Relaxed crystal structures

GdPtBi (F-43m), relaxed in r2SCAN:
{"group": "F-43m", "cell": {"a": 6.744}, "sites": [["Gd", "4a", 0, 0, 0], ["Pt", "4c", 0.25, 0.25, 0.25], ["Bi", "4b", 0.5, 0.5, 0.5]]}

LiMgBi (F-43m), relaxed in r2SCAN:
{"group": "F-43m", "cell": {"a": 6.767}, "sites": [["Li", "4a", 0, 0, 0], ["Mg", "4c", 0.25, 0.25, 0.25], ["Bi", "4b", 0.5, 0.5, 0.5]]}

LiCaBi (F-43m), relaxed in r2SCAN:
{"group": "F-43m", "cell": {"a": 7.223}, "sites": [["Li", "4a", 0, 0, 0], ["Bi", "4c", 0.25, 0.25, 0.25], ["Ca", "4b", 0.5, 0.5, 0.5]]}

NaCaBi (F-43m), relaxed in r2SCAN:
{"group": "F-43m", "cell": {"a": 7.486}, "sites": [["Na", "4a", 0, 0, 0], ["Bi", "4c", 0.25, 0.25, 0.25], ["Ca", "4b", 0.5, 0.5, 0.5]]}

KCaBi (F-43m), relaxed in r2SCAN:
{"group": "F-43m", "cell": {"a": 7.896}, "sites": [["K", "4a", 0, 0, 0], ["Bi", "4c", 0.25, 0.25, 0.25], ["Ca", "4b", 0.5, 0.5, 0.5]]}

KBaBi (F-43m), relaxed in r2SCAN:
{"group": "F-43m", "cell": {"a": 8.372}, "sites": [["K", "4a", 0, 0, 0], ["Bi", "4c", 0.25, 0.25, 0.25], ["Ba", "4b", 0.5, 0.5, 0.5]]}
